Relaxed structures: amorphous La60Si33Ti7 oxide

A learned potential made each cell by melting and quenching, and DFT then relaxed it at 0 K.

A cell of the glass, with its volume free (La22O63Si12Ti3), relaxed in r2SCAN+rVV10:
100
Lattice="11.2962 0 0 0 11.2962 0 0 0 11.2962" pbc="T T T"
O 4.305 2.109 0.007
O 2.55 6.859 0.033
La 10.99 3.735 0.06
La 7.114 4.776 0.051
Si 3.049 5.277 0.12
O 6.223 7.405 0.055
La 1.792 0.197 0.221
La 6.16 0.349 0.25
Si 10.07 7.08 0.512
O 8.727 6.298 0.989
O 8.426 0.713 1.422
O 8.962 3.454 1.526
O 0.074 10.839 1.59
O 3.072 5.008 1.72
O 8.497 9.245 1.67
O 1.7 2.221 1.844
O 6.515 2.342 1.774
O 4.174 8.124 1.824
O 3.055 10.576 1.84
O 10.82 7.601 1.886
Si 8.136 2.164 2.077
O 5.703 10.231 2.244
La 4.179 2.939 2.282
La 6.858 7.899 2.32
La 1.626 6.731 2.381
Si 4.197 9.646 2.478
O 0.28 4.426 2.577
O 6.845 5.193 2.608
La 10.13 9.562 3.049
Si 1.067 3.073 3.101
La 9.349 5.241 3.486
O 8.305 2.051 3.715
O 4.142 1.194 3.774
La 1.946 0.096 3.893
O 0.171 2.01 3.95
O 8.351 7.285 4.04
O 3.871 9.575 4.044
La 6.495 0.412 4.129
O 2.281 3.531 4.114
Si 6.272 4.899 4.118
O 1.097 9.084 4.105
O 5.403 3.546 4.265
O 5.244 6.234 4.264
O 0.194 6.691 4.553
O 2.63 6.957 4.761
O 6.826 9.261 4.822
O 7.511 4.857 5.169
Si 1.153 7.869 5.17
Si 7.963 8.2 5.347
Si 4.082 6.419 5.391
O 9.442 8.992 5.424
La 9.776 2.13 5.585
O 10.244 4.381 5.661
La 3.953 2.412 5.899
O 2.753 0.217 6.024
O 8.345 0.206 6.002
La 1.22 4.877 5.95
O 3.808 4.975 6.093
O 11.052 0.114 6.204
O 5.622 0.68 6.223
La 4.449 9.779 6.233
O 4.527 7.407 6.563
Ti 9.622 10.372 6.591
O 1.126 8.152 6.733
O 7.697 7.492 6.757
O 1.822 2.835 7.053
La 8.676 5.193 7.451
La 1.423 0.195 7.91
O 8.738 2.489 7.872
La 7.027 0.454 8.149
O 2.012 5.438 8.211
La 4.667 5.666 8.328
O 10 6.771 8.283
O 5.781 9.532 8.327
O 3.172 9.933 8.343
O 9.186 10.079 8.278
O 4.188 3.29 8.7
Ti 1.826 3.654 8.783
O 0.124 3.594 9.005
O 6.907 5.804 9.03
La 0.582 7.494 9.087
O 4.923 0.737 9.233
La 7.792 8.145 9.162
Si 4.407 9.389 9.203
O 4.189 7.742 9.362
Si 8.797 2.573 9.522
O 2.392 1.694 9.555
Si 4.033 2.001 9.7
O 0.664 10.349 9.873
O 7.311 2.103 10.032
O 8.959 4.139 9.981
O 9.962 1.682 10.239
O 7.486 10.411 10.22
O 2.131 4.185 10.696
O 9.842 8.214 10.661
O 4.44 9.646 10.822
O 4.577 5.453 10.873
La 9.686 10.67 11.014
O 11.187 6.057 11.183
Ti 4.458 7.652 11.25

A cell of the glass, with its volume free (La22O61Si12Ti2), relaxed in r2SCAN+rVV10:
97
Lattice="11.2505 0 0 0 11.2505 0 0 0 11.2505" pbc="T T T"
O 8.598 3.583 0.272
Si 0.564 4.544 0.355
La 5.327 11.105 0.478
O 0.263 2.962 0.709
Si 7.075 3.156 0.711
O 3.947 9.283 0.719
O 2.969 0.98 0.773
O 6.822 6.876 0.802
O 4.609 5.678 1.006
La 11.132 7.902 0.995
Ti 7.935 8.657 1.047
O 2.273 7.356 1.063
La 0.451 0.293 1.29
O 7.077 1.687 1.392
O 0.274 5.408 1.703
O 9.369 9.746 1.706
O 3.51 3.247 1.787
Si 6.031 5.808 1.771
Si 2.869 8.704 1.781
O 6.803 4.33 1.877
O 9.072 7.124 2.013
Si 3.354 1.687 2.193
O 6.698 9.371 2.287
La 9.897 3.548 2.408
O 1.581 9.546 2.384
La 2.81 5.477 2.522
La 8.018 0.031 2.834
O 4.66 1 2.864
O 3.595 8.153 3.137
O 10.035 1.336 3.159
O 2.04 1.46 3.187
O 5.844 6.171 3.351
Si 9.415 6.99 3.569
O 0.731 3.691 3.789
O 9.452 5.359 3.887
O 10.864 7.573 4.045
Si 1.828 2.637 4.332
La 5.603 8.451 4.33
O 3.286 3.323 4.555
O 8.285 7.601 4.572
O 2.484 6.241 4.808
La 1.908 8.675 4.928
O 6.956 10.173 4.876
O 7.649 1.298 5.013
La 5.094 1.886 5.097
La 7.368 5.329 5.165
La 0.307 5.426 5.438
La 10.063 1.469 5.624
O 1.249 1.932 5.671
O 3.86 9.455 5.768
O 8.918 3.529 6.016
O 5.864 3.795 6.002
O 0.24 10.363 5.999
Si 7.373 11.234 6
La 3.97 5.194 6.478
O 6.048 6.975 6.489
La 9.743 8.405 6.452
O 8.764 10.822 6.699
O 1.943 4.241 6.841
O 9.124 5.973 6.827
O 0.566 7.274 6.758
O 6.108 0.439 6.922
Si 9.274 4.431 7.333
Ti 2.095 2.433 7.448
O 3.882 2.396 7.366
Si 0.564 10.998 7.47
O 2.066 0.302 7.671
O 10.81 4.125 7.681
O 10.866 1.023 7.809
La 4.148 10.474 7.946
Si 6.506 7.591 7.974
O 7.952 8.349 7.956
La 6.431 2.391 8.529
O 0.15 9.772 8.511
O 8.343 4.081 8.608
O 5.375 8.612 8.567
O 3.546 5.68 8.744
La 1.197 5.634 8.769
O 8.158 1.259 9.141
O 6.467 6.39 9.09
O 2.681 8.919 9.145
O 1.657 2.803 9.157
La 8.899 10.372 9.549
Si 1.154 9.02 9.639
O 4.876 0.899 9.722
La 10.17 2.487 9.729
O 0.51 7.556 9.889
La 8.355 5.914 10.329
La 4.311 7.222 10.314
O 10.751 4.968 10.439
La 3.522 3.009 10.623
O 6.018 3.354 10.749
O 9.089 8.048 10.817
O 10.212 0.553 10.897
O 0.898 9.799 11.026
O 2.063 4.836 11.096
O 7.206 9.89 11.051

A cell of the glass, with its volume free (La22O63Si12Ti3), relaxed in r2SCAN+rVV10:
100
Lattice="11.4044 0 0 0 11.4044 0 0 0 11.4044" pbc="T T T"
O 5.175 3.807 0.148
O 0.835 9.647 0.098
Si 6.479 9.004 0.216
La 1.294 4.981 0.328
O 8.623 5.199 0.321
O 10.149 1.948 0.443
O 2.571 2.869 0.395
O 7.11 2.208 0.883
O 10.842 6.717 0.858
O 2.579 6.926 0.876
O 6.732 7.592 1.01
O 9.677 10.144 1.061
O 6.417 10.172 1.355
Si 5.932 3.15 1.495
O 2.926 0.382 1.55
La 8.231 0.295 1.743
Si 10.735 2.529 1.854
O 10.979 4.117 1.974
O 0.768 1.786 2.121
La 11.367 8.865 2.198
Ti 2.746 2.334 2.328
O 4.693 2.553 2.421
Si 2.754 7.42 2.416
O 2.979 9.046 2.358
O 6.598 4.289 2.467
La 8.374 6.245 2.525
O 2.368 4.046 2.785
O 4.159 6.777 2.86
O 9.72 1.935 3.01
Ti 2.721 10.871 3.082
O 1.403 7.075 3.205
La 5.482 8.859 3.183
O 9.706 7.932 3.471
O 1.003 10.55 3.633
O 7.109 0.918 3.89
O 2.651 1.346 3.956
O 4.268 10.636 4.05
La 4.495 4.757 4.118
O 6.47 6.721 4.088
La 0.553 5.083 4.229
O 9.183 5.145 4.322
La 8.208 3.189 4.472
O 7.298 9.732 4.492
La 0.078 1.148 4.668
Si 7.727 11.229 4.903
O 9.347 11.22 4.972
La 4.676 1.08 5.353
O 10.998 3.297 5.36
O 2.638 5.155 5.364
O 5.804 3.156 5.478
La 9.344 8.734 5.5
Si 6.197 6.984 5.656
O 5.122 8.273 5.663
O 5.341 5.784 6.345
O 7.074 0.187 6.404
O 7.577 7.288 6.404
O 0.303 8.979 6.405
O 8.42 2.466 6.744
O 2.851 1.498 6.877
O 0.063 0.782 6.981
O 4.292 10.562 6.972
O 0.366 6.36 7.128
Si 4.627 8.961 7.08
Si 7.876 1.143 7.498
La 10.533 4.227 7.531
La 1.848 10.547 7.548
La 2.859 5.817 7.555
Si 11.367 7.883 7.576
O 3.256 8.264 7.624
O 1.51 3.789 7.703
La 6.279 3.976 7.71
O 9.752 8.057 7.799
Si 2.555 2.609 8.004
O 9.073 0.19 8.118
O 5.834 8.856 8.139
Si 10.585 0.862 8.321
O 4.006 3.358 8.486
O 8.347 4.683 8.555
O 6.83 1.568 8.662
La 7.551 7.223 8.754
O 10.327 2.328 8.936
O 0.69 8.399 8.939
O 5.804 5.791 9.302
O 11.36 11.271 9.339
La 5.321 10.876 9.395
O 2.222 1.951 9.454
O 2.954 10.588 9.603
O 2.854 5.782 10.023
O 10.769 4.94 10.269
O 9.297 7.274 10.283
La 10.077 9.455 10.281
Ti 3.85 2.768 10.442
La 2.513 8.464 10.409
O 7.446 9.484 10.395
La 8.657 3.229 10.491
O 4.644 1.298 10.672
O 4.978 8.782 10.942
Si 9.896 6.045 11.114
La 1.363 0.565 11.2
La 4.927 6.147 11.297

A cell of the glass, with its volume free (La22O63Si13Ti2), relaxed in r2SCAN+rVV10:
100
Lattice="11.3683 0 0 0 11.3683 0 0 0 11.3683" pbc="T T T"
O 5.978 1.865 0.112
Si 11.302 5.641 0.354
O 11.077 10.85 0.48
O 10.088 6.709 0.552
O 6.804 6.081 0.676
Si 7.828 9.609 0.812
O 7.88 11.247 0.813
O 3.09 0.658 1.093
Si 2.529 2.165 1.108
O 9.983 2.09 1.372
O 3.814 7.972 1.381
O 9.232 9.089 1.405
La 5.332 0.049 1.509
La 2.927 5.765 1.47
O 3.508 3.364 1.554
O 6.475 9.142 1.619
La 7.758 2.526 1.735
O 0.542 5.049 1.736
La 2.085 9.819 1.707
O 1.289 2.19 2.187
O 8.772 4.939 2.231
Ti 6.867 5.523 2.441
La 10.066 11.17 2.592
O 4.947 5.638 2.833
O 0.523 8.242 2.768
La 9.527 7.274 2.858
O 6.128 1.447 3.099
La 10.605 3.715 3.252
O 4.043 10.263 3.321
La 5.034 8.087 3.398
O 0.987 11.21 3.393
O 6.85 3.997 3.546
Si 1.548 1.34 3.586
O 7.229 6.891 3.568
O 9.007 1.66 3.699
La 4.657 3.264 3.768
O 2.498 6.687 3.754
O 3.143 1.346 3.888
Si 1 7.311 4.026
O 9.028 9.559 4.175
O 11.197 6.181 4.289
O 0.628 2.223 4.579
Ti 3.942 11.282 5.018
O 6.641 9.24 5.346
La 7.653 1.731 5.399
O 9.232 4.147 5.397
O 1.122 8.07 5.46
Si 8.283 9.094 5.508
O 3.337 3.785 5.653
O 5.309 0.781 5.75
La 7.196 5.504 5.815
O 4.117 9.431 5.834
O 5.236 7.116 5.935
O 8.68 7.572 5.904
O 6.226 3.451 6.122
La 3.066 5.974 6.083
O 2.615 0.356 6.235
Si 5.461 8.684 6.412
O 11.033 11.219 6.687
La 0.62 1.929 6.84
O 8.625 10.097 6.819
Si 9.618 3.863 6.981
La 1.765 9.657 7.011
La 10.651 6.81 7.081
O 9.462 2.27 7.204
O 11.187 4.27 7.321
La 4.518 2.531 7.363
O 8.659 4.944 7.741
O 1.562 6.584 7.733
Si 10.049 10.414 7.664
O 6.001 8.9 7.885
O 10.953 9.103 8.044
O 4.044 4.992 8.051
O 2.345 2.749 8.478
O 3.354 9.397 8.559
O 6.467 1.42 8.821
La 7.014 10.542 9.024
O 0.71 0.897 9.146
O 9.444 10.955 9.081
O 9.929 7.016 9.237
La 1.653 5.025 9.274
O 6.227 6.157 9.265
Si 4.971 5.16 9.372
O 3.329 0.547 9.519
Si 2.09 1.581 9.586
O 5.512 3.623 9.574
Si 3.407 10.272 9.895
Si 6.55 2.446 10.091
La 8.512 5.52 10.198
O 8.046 3.008 10.445
O 10.896 4.505 10.619
O 3.953 5.666 10.553
La 10.758 8.728 10.588
O 4.897 10.148 10.594
La 10.286 1.383 10.666
O 7.681 8.973 10.673
O 2.151 9.794 10.797
O 1.88 2.436 10.977
La 5.438 7.766 10.971
O 1.18 6.53 11.089

A cell of the glass, with its volume free (La22O63Si12Ti3), relaxed in r2SCAN+rVV10:
100
Lattice="11.4151 0 0 0 11.4151 0 0 0 11.4151" pbc="T T T"
Ti 4.363 9.103 0.006
Si 0.358 4.356 0.074
O 6.82 6.316 0.201
O 1.624 3.338 0.339
La 9.006 8.059 0.252
O 6.545 0.883 0.465
O 8.529 10.211 0.5
La 0.734 1.029 0.588
O 9.742 1.904 0.745
O 0.113 8.568 0.983
O 3.946 5.752 1.094
O 5.64 8.442 1.165
O 5.061 2.806 1.29
O 10.687 4.482 1.259
O 3.523 9.993 1.543
La 7.985 4.383 1.621
O 2.786 1.102 1.823
Si 6.018 1.61 1.813
Ti 5.399 6.601 1.827
La 2.181 7.43 1.918
O 9.214 6.551 2.112
O 11.269 11.012 2.169
La 3.014 3.574 2.332
Si 11.322 9.427 2.349
La 8.776 0.097 2.354
Si 3.601 11.304 2.495
O 5.171 0.455 2.655
O 7.258 2.141 2.722
O 9.763 9.057 2.826
O 6.303 5.478 2.873
O 0.641 2.523 3.13
O 1.812 5.555 3.222
O 4.344 7.352 3.199
Si 9.128 7.623 3.296
O 0.986 8.879 3.416
La 11.031 4.751 3.562
O 7.653 7.901 3.805
O 8.708 4.383 3.898
La 5.633 9.35 3.99
O 3.352 10.877 4.048
O 9.978 1.067 4.2
O 7.454 10.756 4.281
Si 0.017 1.771 4.442
O 3.598 3.476 4.482
O 10.099 6.983 4.472
La 8.233 2.478 5.144
La 3.495 5.896 5.083
O 1.097 0.928 5.315
O 10.918 3.076 5.399
La 7.349 6.069 5.399
La 3.545 1.489 5.585
La 1.615 9.738 5.628
O 10.554 9.237 5.813
O 3.372 8.258 5.888
Si 10.435 7.652 5.966
O 6.316 8.534 6.064
O 5.371 5.429 6.266
O 0.521 7.092 6.308
La 8.301 9.993 6.344
O 5.8 1.898 6.375
O 2.063 4.938 6.736
O 8.014 4.278 6.885
O 9.18 7.175 6.854
O 8.128 0.977 6.965
O 3.38 10.963 7.115
Si 6.577 0.948 7.461
La 0.537 2.973 7.483
Si 1.154 6.067 7.452
O 6.274 10.774 7.627
O 2.507 1.92 7.696
La 4.643 8.968 7.66
La 5.892 3.973 7.968
O 11.328 5.213 8.04
O 1.367 9.839 8.134
O 0.111 0.77 8.216
Ti 2.036 0.151 8.379
O 1.986 6.915 8.535
O 9.34 10.415 8.594
La 9.156 5.55 8.789
O 6.253 1.606 8.928
O 6.768 5.954 8.986
Si 10.382 0.077 9.174
O 9.424 1.384 9.631
O 4.292 3.774 9.662
O 10.141 7.267 9.905
La 0.676 8.543 9.937
O 4.889 7.503 10.006
O 7.334 8.375 9.954
O 2.435 0.468 10.113
La 7.334 10.854 10.123
La 3.222 5.702 10.234
Si 6.449 7.03 10.157
O 10.955 3.46 10.266
O 4.91 10.355 10.277
O 11.175 10.875 10.448
La 4.421 1.677 10.532
O 8.395 3.741 10.604
Si 9.538 2.613 10.719
O 1.036 5.785 11.136
O 2.749 8.204 11.135

A cell of the glass, with its volume free (La22O63Si12Ti3), relaxed in r2SCAN+rVV10:
100
Lattice="11.4118 0 0 0 11.4118 0 0 0 11.4118" pbc="T T T"
O 7.738 4.455 0.148
O 4.666 8.478 0.218
La 1.448 5.529 0.529
La 6.405 10.455 0.576
O 6.855 1.853 0.663
O 10.339 9.64 0.678
Si 6.52 5.324 0.795
Ti 1.193 2.323 0.867
O 2.498 3.521 1.346
O 10.847 1.782 1.514
O 5.495 4.341 1.531
O 4.053 10.918 1.51
O 11.242 7.414 1.64
O 7.184 6.48 1.687
Si 11.169 9.05 1.934
O 1.269 9.695 2.091
O 11.305 4.34 2.228
O 2.969 6.164 2.205
O 2.013 1.132 2.254
La 3.321 8.383 2.296
O 7.603 11.136 2.42
Si 3.536 0.626 2.583
O 4.577 1.89 2.581
Si 10.51 2.958 2.68
O 8.937 3.268 2.898
La 7.106 1.842 3.017
O 6.077 8.713 3.233
La 3.83 4.361 3.278
Ti 6.737 7.07 3.362
O 10.428 9.387 3.358
La 10.609 6.245 3.554
La 0.696 0.022 3.964
O 11.232 2.326 3.989
O 3.306 11.311 4.001
O 8.353 7.148 4.187
La 8.275 9.821 4.257
O 5.83 5.852 4.362
O 3.464 8.215 4.668
O 0.851 7.205 4.853
O 9.146 0.609 5.068
O 6.609 0.196 5.153
O 3.024 5.222 5.327
O 10.375 4.843 5.449
O 7.541 2.683 5.546
Si 2.018 8.166 5.471
O 1.566 9.716 5.563
La 8.038 5.102 5.721
La 4.474 10.458 5.748
Si 7.809 1.071 5.867
O 4.376 3.081 6.024
O 0.664 0.787 6.103
La 10.633 2.466 6.254
Si 3.14 4.023 6.415
La 4.723 6.85 6.481
O 5.868 8.871 6.554
O 1.687 3.416 6.682
O 9.119 9.476 6.667
O 2.432 7.573 6.93
La 0.537 5.879 7.03
O 9.064 6.732 7.074
O 6.416 5.365 7.358
O 7.868 0.99 7.467
Si 9.578 8.193 7.54
La 0.561 10.51 7.619
O 5.265 0.203 7.695
La 6.079 2.858 7.705
O 3.513 4.891 7.834
O 11.187 8.108 7.774
O 11.192 3.911 8.229
La 7.227 10.135 8.298
O 8.601 4.082 8.433
O 2.766 11.139 8.544
O 11.057 1.07 8.74
Si 4.188 0.457 8.869
La 1.508 2.402 8.94
O 3.975 2.077 8.957
O 8.957 8.38 9.049
La 7.788 6.176 9.179
Si 3.082 5.616 9.26
O 1.514 5.994 9.306
O 4.044 6.957 9.332
Ti 10.035 3.96 9.605
O 6.281 8.279 9.581
O 0.439 10.096 9.938
O 6.327 3.098 9.965
O 10.001 5.695 10.122
O 4.751 11.361 10.306
Si 5.141 7.531 10.42
La 11.147 7.961 10.381
O 7.947 10.906 10.382
O 3.341 4.578 10.459
O 9.03 2.497 10.561
La 10.07 0.28 10.782
O 0.388 3.375 10.87
O 5.853 6.119 10.933
Si 7.541 2.887 11.024
La 2.508 10.192 10.987
O 2.073 1.307 11.058
La 4.405 2.582 11.388
O 1.888 7.989 11.359
